Relaxed structures from a DFT study of N on O's site in amorphous In-Ga oxide (In:Ga = 1:1)

They can include metastable forms and reference structures, such as a clean host or a free molecule. Learned potentials proposed many of the starting structures, and made any amorphous part.

A periodic cell (Ga36In36NO107, charge +1), relaxed in r2SCAN:
180
Lattice="13.3057 0 0 0 13.3057 0 0 0 13.3057" pbc="T T T"
In 8.925 6.244 0.116
O 10.642 7.637 0.064
O 11.565 10.966 0.092
In 10.944 13.028 0.053
In 12.742 7.092 0.179
N 0.31 9.061 0.313
In 0.596 1.647 0.465
O 5.293 2.692 0.565
O 1.599 6.114 0.583
In 6.028 8.314 0.713
Ga 11.716 4.109 0.778
O 8.042 4.208 0.801
O 6.661 6.304 0.827
O 1.716 9.182 0.78
O 6.133 10.384 0.84
Ga 9.163 2.779 1.119
In 2.956 7.462 1.094
Ga 2.106 11.066 1.162
Ga 7.836 0.035 1.309
Ga 3.604 2.845 1.383
O 9.402 12.468 1.437
O 12.152 0.611 1.537
O 12.424 5.611 1.529
O 9.493 9.564 1.776
In 12.325 9.96 1.832
O 1.449 0.384 1.927
O 0.059 3.125 1.906
O 8.02 1.696 2.034
O 10.606 3.409 2.083
In 1.029 4.959 2.24
O 4.479 8.047 2.316
O 0.648 11.168 2.316
O 3.482 11.675 2.296
O 6.342 13.014 2.291
O 9.209 6.304 2.358
O 2.952 4.166 2.469
O 3.983 1.46 2.557
In 7.156 5.296 2.608
Ga 13.175 12.797 2.584
Ga 9.849 7.989 2.676
O 11.717 8.153 2.731
Ga 9.618 11.174 2.696
In 6.044 1.839 2.786
In 5.547 11.155 2.794
Ga 2.907 0.042 3.016
O 5.607 3.924 3.057
O 11.381 11.304 3.26
O 1.043 6.69 3.49
In 12.684 2.136 3.584
O 6.237 9.331 3.691
O 8.254 3.903 3.768
In 10.143 4.654 3.832
Ga 4.08 4.411 3.94
Ga 12.593 7.095 3.935
O 8.274 11.296 3.927
Ga 5.084 7.778 4.084
O 12.713 0.141 4.242
O 11.986 5.406 4.246
O 6.562 6.617 4.229
O 3.759 6.189 4.374
O 9.23 8.479 4.377
O 2.351 0.264 4.719
O 6.752 1.527 4.744
O 0.843 3.184 4.745
Ga 7.745 9.63 4.67
O 5.758 12.056 4.841
O 11.262 2.928 4.891
Ga 2.129 6.699 5.021
In 7.653 12.998 5.045
Ga 11.53 12.043 5.067
Ga 7.583 3.069 5.257
O 10.044 13.245 5.341
O 3.872 3.327 5.398
O 12.087 7.957 5.499
O 9.094 5.658 5.649
O 1.59 8.401 5.609
Ga 7.282 5.993 5.799
O 4.482 8.358 5.773
Ga 10.449 8.735 5.793
O 10.495 10.554 5.81
Ga 10.459 1.625 5.923
In 2.294 2.057 5.889
In 12.914 4.412 5.891
O 3.027 11.1 5.901
O 6.535 4.311 6.108
Ga 2.995 9.364 6.249
O 1.102 5.899 6.321
O 8.876 2.47 6.39
O 12.78 11.753 6.398
In 1.431 12.471 6.409
O 7.819 9.798 6.468
In 4.647 12.25 6.512
O 0.732 1.149 6.981
In 0.161 7.799 7.091
O 7.861 12.847 7.132
O 3.224 0.28 7.209
In 4.801 3.945 7.209
O 11.608 5.519 7.185
Ga 9.855 5.999 7.277
O 9.714 7.874 7.325
In 9.28 11.339 7.279
O 6.878 6.878 7.392
O 11.174 1.993 7.614
O 3.79 5.732 7.61
In 4.717 7.529 7.796
O 0.197 3.864 7.949
O 3.042 3.031 8.034
Ga 7.731 8.697 7.987
Ga 12.971 2.061 8.108
O 2.944 8.815 8.056
O 12.286 9.158 8.195
O 1.178 11.109 8.155
Ga 12.571 11.061 8.229
In 9.361 2.779 8.405
O 5.539 11.899 8.396
In 2.081 4.908 8.539
O 5.895 9.066 8.463
O 9.051 4.885 8.583
O 10.889 11.832 8.573
O 5.458 1.228 8.694
Ga 6.912 13.247 8.701
Ga 12.319 5.378 8.878
O 0.547 6.501 8.876
O 8.92 10.018 8.904
O 5.961 4.175 9.007
In 3.386 1.189 9.077
O 7.837 1.677 9.208
Ga 2.089 9.978 9.242
In 10.523 8.505 9.318
In 7.247 5.774 9.413
Ga 5.284 10.455 9.482
O 8.229 7.707 9.638
O 10.976 6.494 9.69
O 13.029 1.399 9.797
Ga 6.198 2.547 9.761
O 12.11 4.15 10.246
O 3.541 10.688 10.168
O 2.876 6.581 10.272
O 13.043 11.602 10.297
O 7.737 12.606 10.253
In 9.739 11.502 10.359
O 2.288 0.021 10.473
O 9.859 2.789 10.48
O 5.788 6.993 10.451
Ga 1.206 7.254 10.503
O 1.078 9.061 10.516
O 1.781 4.021 10.649
Ga 0.438 13.228 10.655
In 10.063 4.913 10.816
O 4.223 2.195 10.86
Ga 7.07 8.293 10.975
O 10.982 9.653 11.021
O 6.213 9.935 10.994
O 10.424 0.009 11.278
In 8.556 1.127 11.305
In 11.594 1.945 11.262
Ga 0.188 4.473 11.444
O 8.018 5.341 11.439
Ga 4.279 6.583 11.428
O 6.822 2.529 11.532
Ga 3.17 11.991 11.471
O 0.072 6.313 11.623
Ga 3.209 3.504 11.692
In 13.009 10.228 11.824
O 4.829 12.547 12.007
O 4.489 4.825 12.073
O 8.787 11.059 12.2
O 12.985 0.521 12.267
In 6.742 11.437 12.334
In 5.369 1.18 12.434
O 7.877 8.195 12.65
O 12.761 3.275 12.671
In 6.471 4.341 12.735
O 1.911 11.577 12.722
O 10.513 4.898 12.848
O 4.319 7.762 12.83
O 7.246 0.168 12.87
In 9.806 9.466 12.904
O 9.879 1.736 13.07
O 2.48 2.652 13.224

A periodic cell (Ga36In36NO107, charge +1), relaxed in HSE06:
180
Lattice="13.3057 0 0 0 13.3057 0 0 0 13.3057" pbc="T T T"
In 10.906 13.005 0.047
In 8.882 6.261 0.112
O 10.627 7.649 0.074
O 11.542 10.946 0.086
In 12.718 7.12 0.17
N 0.303 9.072 0.305
In 0.552 1.664 0.506
O 5.262 2.663 0.529
O 1.623 6.129 0.571
Ga 11.643 4.155 0.743
In 6.016 8.308 0.721
O 7.992 4.209 0.776
O 1.686 9.191 0.765
O 6.677 6.336 0.857
O 6.114 10.369 0.854
Ga 9.115 2.782 1.089
In 2.947 7.496 1.078
Ga 2.101 11.072 1.168
Ga 7.815 0.042 1.294
Ga 3.603 2.829 1.398
O 9.372 12.464 1.431
O 12.138 0.559 1.469
O 12.44 5.607 1.481
O 9.488 9.57 1.775
In 12.314 9.958 1.821
O 1.412 0.419 1.983
O 7.977 1.704 2.008
O 0.067 3.11 1.983
O 10.545 3.451 2.025
In 1.037 4.958 2.179
O 9.202 6.308 2.341
O 4.459 8.052 2.316
O 0.626 11.175 2.289
O 3.46 11.681 2.326
O 6.342 13.001 2.299
O 2.94 4.145 2.488
O 3.985 1.445 2.567
In 7.15 5.289 2.605
Ga 13.131 12.79 2.564
Ga 9.844 7.987 2.66
O 11.712 8.158 2.725
Ga 9.612 11.177 2.692
In 6.033 1.823 2.808
In 5.531 11.163 2.805
Ga 2.881 0.052 3.043
O 5.597 3.911 3.05
O 11.376 11.309 3.252
O 1.02 6.675 3.453
In 12.858 2.128 3.703
O 6.221 9.349 3.706
O 8.254 3.921 3.772
In 10.158 4.614 3.814
Ga 4.073 4.41 3.943
Ga 12.578 7.086 3.925
O 8.289 11.297 3.945
Ga 5.077 7.778 4.076
O 12.715 0.132 4.227
O 6.544 6.607 4.227
O 11.969 5.404 4.251
O 3.741 6.187 4.378
O 9.227 8.484 4.363
O 6.794 1.521 4.739
Ga 7.744 9.631 4.666
O 2.353 0.291 4.754
O 11.303 2.91 4.848
O 0.902 3.201 4.873
O 5.758 12.07 4.855
Ga 2.102 6.726 4.974
Ga 11.53 12.037 5.069
In 7.658 12.987 5.053
Ga 7.599 3.073 5.261
O 10.063 13.249 5.341
O 3.896 3.342 5.419
O 12.077 7.945 5.492
O 1.584 8.435 5.564
O 9.09 5.657 5.654
Ga 7.284 5.989 5.79
O 4.461 8.367 5.757
Ga 10.44 8.723 5.781
O 10.51 10.542 5.821
Ga 10.485 1.632 5.891
In 12.928 4.454 5.91
O 3.03 11.122 5.939
In 2.359 2.056 5.967
O 6.541 4.307 6.107
Ga 2.98 9.379 6.23
O 1.055 5.973 6.279
O 8.918 2.494 6.372
O 12.793 11.765 6.391
In 1.44 12.488 6.433
O 7.834 9.771 6.466
In 4.657 12.249 6.526
O 0.779 1.148 7.019
In 0.174 7.821 7.064
O 7.887 12.818 7.123
O 3.276 0.306 7.233
In 4.801 4.002 7.208
O 11.584 5.45 7.21
Ga 9.851 5.987 7.279
O 9.732 7.86 7.322
In 9.292 11.309 7.284
O 6.857 6.873 7.379
O 11.214 2.014 7.578
O 3.774 5.747 7.659
In 4.702 7.546 7.754
O 0.243 3.883 7.967
Ga 7.722 8.686 7.989
O 2.92 8.82 8.031
Ga 13 2.083 8.109
O 3.089 3.042 8.074
O 12.308 9.152 8.186
O 1.17 11.123 8.164
Ga 12.573 11.057 8.208
In 9.419 2.786 8.384
O 5.579 11.873 8.377
O 5.883 9.05 8.466
In 2.107 4.895 8.639
O 9.045 4.876 8.59
O 10.893 11.801 8.578
Ga 6.951 13.221 8.696
O 5.494 1.17 8.805
Ga 12.33 5.392 8.888
O 0.556 6.504 8.871
O 8.933 9.996 8.899
O 5.978 4.164 8.99
In 3.422 1.198 9.113
O 7.893 1.683 9.154
Ga 2.084 9.981 9.235
In 10.538 8.504 9.301
In 7.233 5.779 9.406
Ga 5.286 10.449 9.477
O 8.205 7.699 9.626
Ga 6.297 2.545 9.71
O 10.967 6.497 9.683
O 13.02 1.391 9.782
O 3.544 10.682 10.151
O 7.814 12.624 10.224
O 12.112 4.17 10.255
O 2.856 6.561 10.304
O 13.061 11.61 10.327
In 9.748 11.489 10.36
O 2.302 13.301 10.447
O 9.892 2.776 10.467
O 5.783 6.984 10.466
Ga 1.194 7.26 10.5
O 1.08 9.064 10.512
O 1.767 4.028 10.701
Ga 0.457 13.239 10.655
In 10.043 4.909 10.793
O 4.161 2.171 10.918
Ga 7.058 8.288 10.969
O 10.979 9.641 11.01
O 6.225 9.943 10.983
In 8.578 1.112 11.292
In 11.612 1.933 11.259
O 10.443 13.297 11.294
O 7.991 5.317 11.416
Ga 4.276 6.573 11.437
O 6.828 2.498 11.498
Ga 0.166 4.491 11.472
Ga 3.183 11.982 11.463
O 0.062 6.332 11.633
Ga 3.189 3.492 11.746
In 12.988 10.22 11.816
O 4.845 12.526 11.991
O 4.49 4.815 12.077
O 13.025 0.581 12.247
O 8.77 11.034 12.181
In 5.371 1.163 12.394
In 6.731 11.406 12.366
O 7.867 8.189 12.638
O 12.722 3.305 12.703
In 6.459 4.302 12.696
O 1.955 11.591 12.739
O 10.458 4.941 12.816
O 4.321 7.758 12.834
O 7.235 0.141 12.852
In 9.799 9.465 12.901
O 9.824 1.725 13.054
O 2.431 2.687 13.278

A periodic cell (Ga36In36NO107, net moment 1 μB), relaxed in r2SCAN:
180
Lattice="13.3057 0 0 0 13.3057 0 0 0 13.3057" pbc="T T T"
In 10.956 12.941 0.006
In 8.737 6.228 0.091
O 11.555 10.886 0.112
O 10.231 7.703 0.333
In 0.537 1.612 0.541
O 5.256 2.713 0.548
O 2.205 5.821 0.457
O 8.046 4.2 0.724
In 5.981 8.322 0.716
O 6.628 6.272 0.811
Ga 11.837 4.08 0.871
O 6.01 10.419 0.863
Ga 9.159 2.775 1.071
In 2.91 7.583 1.073
Ga 7.873 0.029 1.321
O 12.577 5.686 1.344
Ga 2.254 10.984 1.285
Ga 3.585 2.816 1.432
O 9.442 12.475 1.443
O 12.072 0.609 1.473
O 1.819 9.221 1.542
In 12.849 9.702 1.636
O 9.292 9.628 1.828
O 0.019 3.214 1.93
O 8.015 1.718 1.998
O 10.543 3.508 2
In 1.165 5.039 2.029
O 0.612 11.378 2.118
O 1.251 0.728 2.329
O 4.567 7.921 2.302
O 9.187 6.274 2.393
O 3.481 11.798 2.427
O 6.455 13.006 2.405
O 4.033 1.374 2.503
Ga 9.88 7.999 2.506
In 7.15 5.301 2.623
Ga 12.846 12.735 2.638
O 2.856 3.957 2.65
O 11.754 8.24 2.692
Ga 9.726 11.181 2.711
In 6.059 1.838 2.815
In 5.528 11.195 2.845
O 5.588 3.925 3.047
Ga 2.823 0.124 3.12
O 11.47 11.383 3.277
O 1.053 6.684 3.401
In 13.153 2.087 3.702
O 8.263 3.891 3.746
O 6.248 9.359 3.685
In 10.158 4.655 3.791
Ga 12.604 7.109 3.857
Ga 4.066 4.375 3.991
O 8.374 11.312 3.964
Ga 5.107 7.782 4.07
O 11.985 5.434 4.204
O 6.568 6.613 4.243
O 12.702 0.148 4.333
O 9.281 8.457 4.295
O 3.753 6.154 4.404
Ga 7.811 9.613 4.588
O 6.784 1.546 4.769
O 11.463 2.913 4.819
O 2.446 0.316 4.873
O 1.029 3.24 4.939
Ga 2.1 6.707 4.95
O 5.762 12.073 4.864
In 7.669 13.002 5.002
Ga 11.524 12.046 5.117
Ga 7.638 3.08 5.263
O 4.005 3.264 5.449
O 10.062 13.263 5.382
O 12.109 7.942 5.462
O 1.588 8.43 5.53
O 9.1 5.649 5.627
O 4.487 8.364 5.75
Ga 10.461 8.703 5.723
Ga 10.591 1.655 5.846
Ga 7.296 6.001 5.802
O 10.524 10.524 5.808
In 12.916 4.444 5.876
O 3.013 11.116 5.931
In 2.401 2.078 6.094
O 6.606 4.309 6.156
Ga 2.993 9.366 6.195
O 9.016 2.547 6.319
O 1.06 5.965 6.274
O 7.826 9.76 6.401
O 12.774 11.768 6.447
In 4.624 12.293 6.502
In 1.425 12.49 6.479
O 0.763 1.152 7.07
In 0.183 7.835 7.063
O 7.857 12.86 7.096
In 4.85 3.963 7.236
O 11.594 5.476 7.217
Ga 9.855 5.983 7.244
In 9.251 11.325 7.217
O 3.231 0.262 7.342
O 9.729 7.854 7.287
O 6.865 6.891 7.386
O 11.239 2.018 7.586
O 3.794 5.72 7.622
In 4.685 7.534 7.777
Ga 7.672 8.714 7.943
O 0.253 3.903 7.972
O 2.896 8.783 7.999
O 3.092 3.027 8.088
Ga 13.005 2.113 8.155
O 12.273 9.153 8.215
O 1.161 11.103 8.178
Ga 12.538 11.062 8.23
In 9.43 2.786 8.358
O 5.852 9.085 8.433
O 5.563 11.925 8.359
In 2.117 4.914 8.615
O 9.069 4.905 8.598
O 10.826 11.795 8.56
Ga 6.924 13.275 8.659
O 5.468 1.241 8.759
O 8.835 10.027 8.847
Ga 12.339 5.41 8.899
O 0.555 6.526 8.863
O 5.977 4.196 9.032
O 7.874 1.713 9.124
In 3.404 1.189 9.192
Ga 2.096 9.952 9.212
In 10.446 8.499 9.26
In 7.237 5.808 9.414
Ga 5.281 10.5 9.444
O 8.193 7.732 9.627
Ga 6.284 2.566 9.736
O 13.03 1.416 9.839
O 11.024 6.537 9.785
O 3.543 10.672 10.134
O 12.095 4.13 10.218
O 12.959 11.63 10.248
O 7.744 12.667 10.217
O 2.858 6.548 10.267
In 9.629 11.499 10.315
O 5.741 7.013 10.425
O 9.854 2.781 10.466
Ga 1.194 7.243 10.519
O 1.072 9.05 10.472
O 2.274 13.26 10.521
O 1.799 3.928 10.648
Ga 0.432 13.22 10.662
In 10.043 4.895 10.779
O 4.17 2.176 10.949
Ga 6.994 8.334 10.942
O 6.226 10.011 10.939
O 10.772 9.627 11.001
In 8.55 1.114 11.302
In 11.564 1.903 11.293
O 10.42 13.283 11.259
Ga 0.199 4.363 11.412
O 8.011 5.335 11.432
O 6.829 2.505 11.516
Ga 4.245 6.596 11.456
Ga 3.18 11.92 11.501
O 0.163 6.183 11.62
In 12.794 10.155 11.623
Ga 3.189 3.511 11.783
O 4.513 4.819 12
O 4.841 12.549 11.953
O 8.721 11.158 12.213
O 13.005 0.472 12.287
In 5.356 1.176 12.438
In 6.665 11.43 12.398
O 7.725 8.265 12.635
O 12.724 3.224 12.673
In 6.415 4.304 12.736
O 10.66 5.151 12.784
O 4.292 7.865 12.775
O 2.071 11.446 12.831
O 7.218 0.17 12.902
O 9.869 1.747 13.016
In 12.053 6.843 13.045
In 9.701 9.598 13.009
N 13.006 8.697 13.089
O 2.434 2.629 13.288

A periodic cell (Ga36In36NO107, net moment 1 μB), relaxed in HSE06:
180
Lattice="13.3057 0 0 0 13.3057 0 0 0 13.3057" pbc="T T T"
O 2.415 2.644 0.014
In 10.963 12.92 0.017
In 8.72 6.228 0.084
O 11.555 10.871 0.095
O 10.212 7.7 0.32
O 5.244 2.683 0.526
O 2.204 5.865 0.473
In 0.535 1.608 0.553
O 8.031 4.205 0.709
In 5.981 8.312 0.713
O 6.639 6.279 0.833
Ga 11.841 4.07 0.871
O 6.01 10.402 0.88
Ga 9.147 2.784 1.055
In 2.923 7.61 1.081
Ga 7.867 0.04 1.297
O 12.585 5.674 1.313
Ga 2.252 11.009 1.304
Ga 3.592 2.808 1.441
O 9.428 12.473 1.426
O 12.079 0.588 1.458
O 1.827 9.239 1.531
In 12.887 9.673 1.603
O 9.31 9.638 1.824
O 0.019 3.214 1.936
O 7.996 1.726 1.97
O 10.527 3.525 1.98
In 1.169 5.048 2.009
O 0.588 11.369 2.114
O 1.248 0.726 2.332
O 4.575 7.931 2.305
O 9.187 6.287 2.396
O 6.436 13.01 2.358
O 4.031 1.391 2.543
Ga 9.885 8.009 2.5
O 3.475 11.808 2.459
O 2.856 3.971 2.638
In 7.138 5.303 2.625
Ga 12.829 12.727 2.65
O 11.764 8.246 2.67
Ga 9.719 11.194 2.71
In 6.061 1.826 2.824
In 5.532 11.215 2.853
O 5.583 3.915 3.044
Ga 2.816 0.138 3.142
O 11.445 11.418 3.301
O 1.037 6.684 3.386
In 13.169 2.09 3.707
O 8.263 3.915 3.744
O 6.236 9.39 3.715
In 10.151 4.677 3.766
Ga 12.596 7.117 3.855
Ga 4.059 4.378 3.984
O 8.373 11.326 3.968
Ga 5.112 7.796 4.069
O 11.96 5.452 4.206
O 6.557 6.613 4.243
O 12.688 0.171 4.325
O 9.285 8.483 4.287
O 3.736 6.155 4.405
Ga 7.812 9.629 4.594
O 6.835 1.547 4.75
O 11.472 2.925 4.797
O 2.41 0.331 4.887
Ga 2.082 6.717 4.93
O 5.774 12.114 4.866
O 1.012 3.218 4.976
In 7.695 13.007 5.03
Ga 11.514 12.07 5.131
Ga 7.651 3.094 5.261
O 12.098 7.96 5.449
O 10.062 13.294 5.379
O 3.983 3.29 5.46
O 1.586 8.435 5.536
O 9.087 5.654 5.637
O 4.47 8.369 5.74
Ga 10.452 8.714 5.723
Ga 10.598 1.683 5.829
Ga 7.29 6 5.799
O 10.527 10.536 5.831
In 12.906 4.45 5.866
O 3.022 11.129 5.951
In 2.41 2.079 6.112
O 6.59 4.309 6.136
O 1.008 5.992 6.229
Ga 2.981 9.378 6.196
O 9.032 2.574 6.317
O 7.839 9.739 6.408
O 12.776 11.807 6.456
In 4.644 12.278 6.51
In 1.44 12.501 6.505
In 0.166 7.831 7.041
O 0.821 1.149 7.146
O 7.878 12.829 7.104
In 4.837 4.004 7.226
O 11.583 5.44 7.218
Ga 9.854 5.975 7.248
In 9.253 11.296 7.244
O 3.284 0.276 7.338
O 9.744 7.844 7.284
O 6.847 6.885 7.381
O 11.263 2.039 7.564
O 3.776 5.733 7.656
In 4.677 7.543 7.743
O 0.277 3.911 7.978
Ga 7.661 8.701 7.953
O 2.916 8.803 7.997
O 3.125 3.033 8.109
Ga 13.018 2.125 8.169
O 12.279 9.146 8.203
O 1.157 11.086 8.165
Ga 12.539 11.057 8.216
O 5.593 11.892 8.346
In 9.464 2.79 8.352
O 5.846 9.062 8.45
O 9.064 4.896 8.601
O 10.827 11.762 8.579
In 2.129 4.893 8.67
Ga 6.945 13.25 8.664
O 5.494 1.186 8.851
Ga 12.346 5.413 8.889
O 0.564 6.521 8.852
O 8.84 10.002 8.855
O 5.996 4.184 9.005
O 7.905 1.714 9.083
In 3.423 1.188 9.195
In 10.45 8.493 9.247
Ga 2.095 9.951 9.212
In 7.232 5.803 9.42
Ga 5.273 10.487 9.447
O 8.171 7.719 9.621
Ga 6.344 2.562 9.697
O 13.002 1.412 9.845
O 11.012 6.532 9.759
O 3.537 10.68 10.13
O 12.092 4.142 10.208
O 7.805 12.678 10.197
O 2.845 6.529 10.3
In 9.633 11.483 10.328
O 12.988 11.629 10.253
O 9.873 2.767 10.459
O 5.744 6.987 10.452
Ga 1.184 7.236 10.513
O 1.072 9.042 10.465
O 2.277 13.252 10.501
O 1.79 3.93 10.677
Ga 0.438 13.229 10.664
In 10.043 4.889 10.769
Ga 6.98 8.326 10.943
O 6.219 10.007 10.941
O 4.124 2.146 10.983
O 10.768 9.616 10.987
In 8.565 1.103 11.299
In 11.56 1.885 11.313
O 10.426 13.26 11.293
Ga 0.179 4.366 11.412
O 8.011 5.316 11.424
O 6.834 2.492 11.489
Ga 4.243 6.577 11.473
Ga 3.187 11.93 11.501
O 0.143 6.186 11.613
In 12.771 10.143 11.593
Ga 3.179 3.493 11.808
O 4.513 4.8 12.016
O 4.854 12.537 11.954
O 8.694 11.109 12.194
O 13.024 0.49 12.288
In 5.368 1.164 12.403
In 6.65 11.402 12.424
O 7.706 8.248 12.632
O 12.707 3.226 12.672
In 6.415 4.273 12.722
O 10.642 5.164 12.764
O 4.298 7.852 12.785
O 7.223 0.151 12.874
O 2.11 11.477 12.857
O 9.856 1.752 13.007
In 12.028 6.833 13.037
In 9.707 9.597 13.014
N 12.978 8.686 13.054

A periodic cell (Ga36In36NO107, charge -1), relaxed in r2SCAN:
180
Lattice="13.3057 0 0 0 13.3057 0 0 0 13.3057" pbc="T T T"
O 2.439 2.628 0.002
In 10.998 12.893 0.014
In 8.765 6.218 0.09
O 11.558 10.845 0.108
O 2.269 5.808 0.447
O 10.242 7.695 0.369
In 0.534 1.599 0.557
O 5.271 2.708 0.552
O 8.068 4.185 0.719
In 5.962 8.297 0.71
Ga 11.841 4.113 0.841
O 6.639 6.241 0.785
O 5.989 10.407 0.863
In 2.825 7.655 0.983
Ga 9.184 2.765 1.068
Ga 7.896 0.022 1.323
O 12.6 5.7 1.328
Ga 3.599 2.823 1.441
Ga 2.286 11.019 1.355
O 9.457 12.459 1.444
O 12.078 0.597 1.5
In 13 9.579 1.495
O 1.971 9.275 1.807
O 9.27 9.622 1.839
O 0.027 3.222 1.918
O 8.041 1.71 2.002
O 10.563 3.519 1.985
In 1.185 5.046 1.998
O 0.575 11.37 2.057
O 1.274 0.743 2.345
O 4.562 7.831 2.257
O 9.193 6.267 2.402
O 6.477 13.005 2.41
O 4.058 1.4 2.529
Ga 9.913 7.997 2.482
O 3.509 11.85 2.478
In 7.158 5.299 2.613
O 2.859 3.957 2.659
O 11.783 8.259 2.682
Ga 9.731 11.165 2.719
Ga 12.807 12.684 2.661
In 6.087 1.844 2.815
In 5.541 11.198 2.85
O 5.596 3.926 3.051
Ga 2.841 0.166 3.155
O 11.44 11.418 3.33
O 1.054 6.674 3.391
In 13.169 2.071 3.682
O 8.27 3.885 3.742
O 6.251 9.347 3.658
In 10.164 4.663 3.774
Ga 12.608 7.114 3.848
Ga 4.072 4.373 3.994
Ga 5.097 7.766 4.022
O 8.369 11.301 3.969
O 11.987 5.437 4.199
O 6.573 6.61 4.232
O 9.298 8.45 4.286
O 12.74 0.134 4.352
O 3.759 6.145 4.432
Ga 7.815 9.591 4.574
O 6.803 1.543 4.773
O 11.476 2.903 4.807
O 2.475 0.338 4.91
O 1.032 3.225 4.938
Ga 2.094 6.703 4.936
O 5.763 12.072 4.874
In 7.675 12.992 5.009
Ga 11.52 12.051 5.149
Ga 7.654 3.08 5.266
O 10.065 13.273 5.4
O 4.008 3.265 5.458
O 12.11 7.928 5.467
O 1.583 8.421 5.533
O 9.106 5.641 5.626
O 4.493 8.383 5.701
Ga 10.466 8.696 5.723
Ga 10.604 1.663 5.85
Ga 7.305 5.997 5.788
O 10.522 10.517 5.826
In 12.922 4.434 5.863
O 2.994 11.13 5.915
In 2.398 2.095 6.123
O 6.61 4.307 6.148
Ga 2.993 9.377 6.152
O 9.031 2.555 6.324
O 1.057 5.959 6.261
O 7.824 9.736 6.389
O 12.761 11.777 6.484
In 4.608 12.3 6.5
In 1.411 12.502 6.491
O 0.767 1.159 7.092
In 0.183 7.818 7.071
O 7.862 12.848 7.101
In 4.855 3.972 7.237
O 11.596 5.438 7.21
Ga 9.863 5.964 7.248
In 9.248 11.31 7.23
O 9.728 7.836 7.284
O 3.227 0.254 7.376
O 6.865 6.88 7.373
O 11.25 2.02 7.593
O 3.804 5.726 7.636
In 4.699 7.543 7.711
Ga 7.682 8.696 7.938
O 0.279 3.894 7.976
O 2.942 8.812 7.96
O 3.111 3.028 8.106
Ga 13.01 2.113 8.185
O 12.261 9.148 8.199
O 1.166 11.135 8.199
Ga 12.541 11.052 8.271
O 5.573 11.897 8.343
In 9.44 2.775 8.368
O 5.866 9.062 8.437
O 9.062 4.887 8.593
O 10.822 11.785 8.577
In 2.135 4.92 8.653
Ga 6.925 13.249 8.667
O 5.466 1.204 8.802
O 8.831 10.009 8.845
Ga 12.358 5.389 8.889
O 0.563 6.516 8.864
O 5.988 4.177 9.029
O 7.878 1.693 9.111
In 3.395 1.178 9.223
Ga 2.119 9.952 9.18
In 10.449 8.478 9.256
In 7.242 5.794 9.419
Ga 5.289 10.48 9.44
O 8.195 7.713 9.625
Ga 6.301 2.547 9.732
O 11.021 6.506 9.744
O 13.021 1.364 9.851
O 3.555 10.661 10.133
O 12.085 4.076 10.179
O 7.756 12.648 10.22
O 2.837 6.51 10.292
In 9.644 11.467 10.333
O 12.938 11.563 10.296
O 5.756 6.987 10.447
O 1.068 9.023 10.36
O 9.847 2.759 10.477
O 2.263 13.228 10.546
O 1.798 3.876 10.649
Ga 1.178 7.235 10.571
Ga 0.417 13.157 10.681
In 10.066 4.881 10.784
Ga 7.002 8.318 10.949
O 6.236 9.996 10.935
O 4.157 2.158 10.974
O 10.756 9.586 11.001
In 8.555 1.089 11.312
In 11.555 1.865 11.305
O 10.422 13.258 11.272
Ga 0.183 4.308 11.386
O 8.031 5.318 11.429
O 6.836 2.492 11.514
Ga 4.244 6.58 11.457
Ga 3.199 11.898 11.515
O 0.122 6.111 11.569
In 12.816 10.025 11.658
Ga 3.187 3.504 11.801
O 4.866 12.544 11.93
O 4.525 4.801 11.99
O 8.718 11.132 12.22
O 13.008 0.441 12.308
In 5.366 1.168 12.441
In 6.668 11.41 12.406
O 7.725 8.251 12.643
O 12.713 3.194 12.665
In 6.431 4.303 12.735
O 4.278 7.883 12.742
O 10.691 5.175 12.776
O 7.226 0.158 12.909
O 2.155 11.425 12.888
O 9.881 1.727 13.018
N 0.082 8.569 13.015
In 9.729 9.593 13.028
In 12.128 6.934 13.051
